Relaxed crystal structures

Pt2CuGa (P4/mmm), relaxed in r2SCAN:
{"group": "P4/mmm", "cell": {"a": 3.967, "c": 3.549}, "sites": [["Ga", "1a", 0, 0, 0], ["Cu", "1c", 0.5, 0.5, 0], ["Pt", "2e", 0, 0.5, 0.5]]}

CuAuO2 (C2/m), relaxed in r2SCAN:
{"group": "C2/m", "cell": {"a": 6.045, "b": 2.787, "c": 6.08, "beta": 97.58}, "sites": [["Au", "2a", 0, 0, 0], ["Cu", "2d", 0, 0.5, 0.5], ["O", "4i", 1.0898, 0, 0.3284]]}

CuZnS2 (P3m1), relaxed in r2SCAN:
{"group": "P3m1", "cell": {"a": 3.733, "c": 18.265}, "sites": [["Cu", "1a", 0, 0, 0], ["S", "1a", 0, 0, 0.1249], ["Cu", "1b", "1/3", "2/3", 0.1611], ["S", "1b", "1/3", "2/3", 0.2835], ["Cu", "1c", "2/3", "1/3", 0.3223], ["S", "1c", "2/3", "1/3", 0.4468], ["Zn", "1a", 0, 0, 0.4915], ["S", "1a", 0, 0, 0.6192], ["Zn", "1b", "1/3", "2/3", 0.6642], ["S", "1b", "1/3", "2/3", 0.7916], ["Zn", "1c", "2/3", "1/3", 0.8372], ["S", "1c", "2/3", "1/3", 0.9642]]}

CuZnS2 (P-4m2), relaxed in r2SCAN:
{"group": "P-4m2", "cell": {"a": 3.751, "c": 20.881}, "sites": [["S", "1a", 0, 0, 0], ["Cu", "2g", 0, 0.5, 0.0594], ["S", "2f", 0.5, 0.5, 0.1177], ["Cu", "2g", 0, 0.5, 0.8224], ["S", "2e", 0, 0, 0.2376], ["Zn", "2g", 0, 0.5, 0.3028], ["S", "2f", 0.5, 0.5, 0.3687], ["Zn", "2g", 0, 0.5, 0.5657], ["S", "1d", 0, 0, 0.5]]}

AgCuO2 (P63/mmc), relaxed in r2SCAN:
{"group": "P6_3/mmc", "cell": {"a": 2.962, "c": 12.312}, "sites": [["Cu", "2a", 0, 0, 0], ["Ag", "2c", "1/3", "2/3", 0.25], ["O", "4f", "1/3", "2/3", 0.0821]]}

CuZnS2 (P3m1), relaxed in r2SCAN:
{"group": "P3m1", "cell": {"a": 3.757, "c": 29.937}, "sites": [["S", "1a", 0, 0, 0.0353], ["Cu", "1b", "1/3", "2/3", 0.0603], ["S", "1b", "1/3", "2/3", 0.1357], ["Zn", "1c", "2/3", "1/3", 0.1628], ["S", "1c", "2/3", "1/3", 0.2408], ["Zn", "1a", 0, 0, 0.2679], ["S", "1a", 0, 0, 0.3456], ["Cu", "1b", "1/3", "2/3", 0.3664], ["S", "1b", "1/3", "2/3", 0.4479], ["Cu", "1c", "2/3", "1/3", 0.4474], ["Cu", "1b", "1/3", "2/3", 0.5294], ["S", "1a", 0, 0, 0.5501], ["Zn", "1a", 0, 0, 0.6277], ["S", "1c", "2/3", "1/3", 0.6549], ["Zn", "1c", "2/3", "1/3", 0.7328], ["S", "1b", "1/3", "2/3", 0.7597], ["Zn", "1b", "1/3", "2/3", 0.8378], ["S", "1c", "2/3", "1/3", 0.8651], ["Cu", "1c", "2/3", "1/3", 0.9405], ["S", "1a", 0, 0, 0.9656]]}

CuZnS2 (P-3m1), relaxed in r2SCAN:
{"group": "P-3m1", "cell": {"a": 3.752, "c": 35.955}, "sites": [["S", "2c", 0, 0, 0.029], ["Cu", "2d", "1/3", "2/3", 0.05], ["S", "2d", "1/3", "2/3", 0.1127], ["Zn", "2d", "2/3", "1/3", 0.1356], ["S", "2d", "2/3", "1/3", 0.2004], ["Zn", "2c", 0, 0, 0.223], ["S", "2c", 0, 0, 0.2877], ["Zn", "2d", "1/3", "2/3", 0.3105], ["S", "2d", "1/3", "2/3", 0.3752], ["Cu", "2d", "2/3", "1/3", 0.392], ["S", "2d", "2/3", "1/3", 0.4573], ["Cu", "2d", "1/3", "2/3", 0.4767]]}

CuZnS2 (P-4m2), relaxed in r2SCAN:
{"group": "P-4m2", "cell": {"a": 3.756, "c": 31.239}, "sites": [["S", "1a", 0, 0, 0], ["Cu", "2g", 0, 0.5, 0.0393], ["S", "2f", 0.5, 0.5, 0.0788], ["Cu", "2g", 0, 0.5, 0.8816], ["S", "2e", 0, 0, 0.1573], ["Cu", "2g", 0, 0.5, 0.1973], ["S", "2f", 0.5, 0.5, 0.2372], ["Zn", "2g", 0, 0.5, 0.7193], ["S", "2e", 0, 0, 0.3247], ["Zn", "2g", 0, 0.5, 0.3684], ["S", "2f", 0.5, 0.5, 0.4123], ["Zn", "2g", 0, 0.5, 0.5439], ["S", "1d", 0, 0, 0.5]]}
